Relaxed crystal structures

Pb(OH)Cl (C2/m), relaxed in r2SCAN+rVV10:
{"group": "C2/m", "cell": {"a": 10.816, "b": 3.998, "c": 7.207, "beta": 117.4}, "sites": [["Pb", "4i", 0.1717, 0, 0.2377], ["O", "4i", 0.2, 0, 0.5877], ["H", "4i", 0.1176, 0, 0.6083], ["Cl", "4i", 0.4331, 0, 0.192]]}

Pb(OH)2 (P-3m1), relaxed in r2SCAN+rVV10:
{"group": "P-3m1", "cell": {"a": 3.921, "c": 4.714}, "sites": [["Pb", "1a", 0, 0, 0], ["O", "2d", "1/3", "2/3", 0.2551], ["H", "2d", "1/3", "2/3", 0.4602]]}

Pb(OH)2 (P21/m), relaxed in r2SCAN+rVV10:
{"group": "P2_1/m", "cell": {"a": 4.652, "b": 3.794, "c": 6.91, "beta": 106.92}, "sites": [["Pb", "2e", 0.1418, 0.25, 0.2748], ["O", "2e", 0.1345, 0.25, 0.6617], ["O", "2e", 0.7432, 0.25, 0.9832], ["H", "2e", 0.3307, 0.25, 0.7611], ["H", "2e", 0.5669, 0.25, 0.0305]]}

CaPb(OH)4 (P2/m), relaxed in r2SCAN+rVV10:
{"group": "P2/m", "cell": {"a": 4.749, "b": 3.683, "c": 6.547, "beta": 90.55}, "sites": [["Ca", "1a", 0, 0, 0], ["Pb", "1f", 0, 0.5, 0.5], ["O", "2m", 0.2577, 0, 0.3076], ["O", "2n", 0.2381, 0.5, 0.8509], ["H", "2m", 0.4602, 0, 0.3205], ["H", "2n", 0.4412, 0.5, 0.8432]]}

BaPb(OH)4 (P2), relaxed in r2SCAN+rVV10:
{"group": "P2", "cell": {"a": 7.114, "b": 4.191, "c": 4.559, "beta": 73.51}, "sites": [["Ba", "1a", 0, 0, 0], ["Pb", "1c", 0.5, 0.5708, 0], ["O", "2e", 0.2765, 0.9445, 0.3017], ["O", "2e", 0.7656, 0.4722, 0.2555], ["H", "2e", 0.3123, 1.1071, 0.4289], ["H", "2e", 0.749, 0.6196, 0.4272]]}

SrPb(OH)4 (P2), relaxed in r2SCAN+rVV10:
{"group": "P2", "cell": {"a": 6.809, "b": 3.793, "c": 4.717, "beta": 81.05}, "sites": [["Sr", "1a", 0, 0, 0], ["Pb", "1c", 0.5, 0.4669, 0], ["O", "2e", 0.291, 1.0047, 0.27], ["O", "2e", 0.804, 0.4862, 0.2597], ["H", "2e", 0.272, 0.1375, 0.4498], ["H", "2e", 0.7706, 0.6253, 0.4342]]}
